Relaxed surfaces of SiCd2O4 (Fddd)

Miller indices refer to the conventional cell with roughly a = 6.0 Å, b = 11.8 Å, c = 9.8 Å. A slab's termination, or an adsorbate's site, needn't be the most stable one. Unless it was free, the lattice is the bulk crystal's, which may come from another functional.

A (111) slab (12 Cd, 24 O and 6 Si atoms), relaxed in r2SCAN:
42
Lattice="5.7549 0 0 -1.5707 6.4654 0 0 0 27.9424" pbc="T T F"
Cd 3.437 5.998 7.511
O 2.906 0.246 7.865
O -0.619 4.779 7.988
O 0.038 1.353 8.306
O 2.093 4.33 8.314
Cd 2.186 2.198 8.438
Si 0.794 5.323 8.568
Si 5.355 1.579 9.854
O 3.997 2.491 10.007
Cd 4.078 4.649 10.191
O 0.553 5.481 10.2
O 0.96 2.218 10.518
O 4.948 0.206 10.679
Cd 2.71 0.863 11.32
Cd 0.97 3.888 11.917
O 4.435 4.597 12.531
O 2.715 2.533 12.803
O 1.559 5.711 12.978
Cd 5.379 0.171 13.067
O -0.325 2.353 13.287
Si 4.063 3.25 13.39
Si 1.176 5.982 14.552
O 1.38 0.413 14.655
Cd 1.431 2.595 14.875
O 3.68 3.52 14.964
O 4.095 0.233 15.14
O 0.805 4.634 15.411
Cd 4.27 5.343 16.025
Cd 4.101 1.903 16.622
O 1.863 2.559 17.264
O 0.096 0.548 17.424
O 4.687 3.75 17.742
Cd 1.162 4.582 17.751
O 2.813 0.275 17.936
Si 1.456 1.187 18.088
Si 4.446 3.908 19.375
Cd 4.624 0.568 19.504
O 1.017 1.412 19.636
O 3.146 4.901 19.628
O 0.104 4.453 19.954
O 3.904 2.52 20.077
Cd 1.803 3.233 20.431

A (101) slab (16 Cd, 32 O and 8 Si atoms), relaxed in r2SCAN:
56
Lattice="5.7549 0 0 0 11.8709 0 0 0 25.308" pbc="T T F"
O 4.563 8.21 7.371
O 1.685 9.596 7.371
Cd 0.917 7.559 7.451
Cd 3.794 10.248 7.451
O 2.59 6.625 8.392
O 5.468 11.181 8.392
Si 4.021 7.344 8.67
Si 1.143 10.462 8.67
O 5.31 6.353 8.926
O 2.433 11.453 8.926
Cd 2.438 1.508 9.863
Cd 5.316 4.428 9.863
O 3.774 8.276 10.018
O 0.897 9.53 10.018
O 0.315 2.462 10.174
O 3.192 3.473 10.174
Cd 1.501 7.414 10.419
Cd 4.378 10.393 10.419
O 4.271 0.596 11.1
O 1.393 5.339 11.1
Si 5.597 1.509 11.401
Si 2.72 4.427 11.401
O 1.194 0.611 11.694
O 4.071 5.324 11.694
Cd 4.128 7.431 12.28
Cd 1.25 10.376 12.28
O 1.9 8.275 12.538
O 4.778 9.531 12.538
O 5.174 2.34 12.77
O 2.296 3.596 12.77
Cd 2.947 1.495 13.028
Cd 0.069 4.44 13.028
O 0.126 6.547 13.614
O 3.003 11.26 13.614
Si 1.477 7.444 13.907
Si 4.355 10.362 13.907
O 2.804 6.532 14.208
O 5.681 11.275 14.208
Cd 5.574 1.478 14.889
Cd 2.696 4.457 14.889
O 1.004 8.397 15.134
O 3.882 9.409 15.134
O 3.3 2.341 15.29
O 0.423 3.595 15.29
Cd 4.636 7.443 15.445
Cd 1.758 10.363 15.445
O 1.764 0.418 16.382
O 4.642 5.517 16.382
Si 3.054 1.409 16.638
Si 0.176 4.527 16.638
O 4.484 0.69 16.916
O 1.607 5.246 16.916
Cd 0.403 1.623 17.857
O 2.512 2.275 17.937
O 5.389 3.66 17.937
Cd 3.28 4.312 17.857

A (001) slab (12 Cd, 24 O and 6 Si atoms), relaxed in r2SCAN:
42
Lattice="6.013 0 0 -3.0065 5.9355 0 0 0 28.6916" pbc="T T F"
O 1.475 0.356 7.224
O 0.029 2.612 7.224
Cd -0.752 4.452 7.541
Si 0.752 1.484 8.109
O -0.279 0.698 9.183
O 1.783 2.27 9.183
Cd 2.255 4.452 9.255
O -1.739 3.63 9.666
O 0.236 5.273 9.666
Cd 3.758 1.484 9.913
Si -0.752 4.452 10.683
Cd 0.752 1.484 11.226
O 0.17 3.551 11.689
O -1.674 5.352 11.689
O 4.685 0.583 12.076
O 2.831 2.385 12.076
Cd 2.255 4.452 12.546
Si 3.758 1.484 13.077
Cd -0.752 4.452 13.786
O 2.815 0.62 14.113
O 4.701 2.347 14.113
O 1.312 3.588 14.579
O 3.198 5.315 14.579
Cd 0.752 1.484 14.906
Si 2.255 4.452 15.614
Cd 3.758 1.484 16.146
O 3.182 3.551 16.616
O 1.328 5.353 16.616
O 1.674 0.584 17.002
O -0.17 2.384 17.002
Cd -0.752 4.452 17.465
Si 0.752 1.484 18.009
Cd 2.255 4.452 18.779
O -0.236 0.663 19.025
O 1.739 2.305 19.025
Cd 3.758 1.484 19.437
O -1.783 3.665 19.509
O 0.279 5.238 19.509
Si -0.752 4.452 20.583
Cd 0.752 1.484 21.15
O -0.029 3.323 21.467
O -1.475 5.58 21.467

A (010) slab (8 Cd, 16 O and 4 Si atoms), relaxed in r2SCAN:
28
Lattice="5.7549 0 0 -2.6136 5.1272 0 0 0 25.0351" pbc="T T F"
O 4.452 2.318 7.233
O 1.567 2.81 7.233
Si 0.132 2.564 7.981
Cd 2.797 1.031 8.085
Cd 3.222 4.096 8.085
O 0.445 1.158 8.834
O -0.181 3.969 8.834
O 3.376 1.227 10.21
O 2.643 3.9 10.21
Cd -0.088 0.95 11
Cd 0.352 4.177 11
Si 3.009 2.564 11.084
O 1.633 2.302 11.931
O -1.369 2.826 11.931
O -0.062 0.262 13.104
O 0.326 4.865 13.104
Si 4.316 0 13.951
Cd 1.658 1.613 14.035
Cd -1.395 3.514 14.035
O 3.949 1.336 14.825
O 2.069 3.791 14.825
O 1.126 1.406 16.201
O -0.862 3.721 16.201
Cd 4.529 1.533 16.95
Cd 1.49 3.594 16.95
Si 1.439 0 17.054
O 2.874 0.246 17.802
O 3.145 4.881 17.802
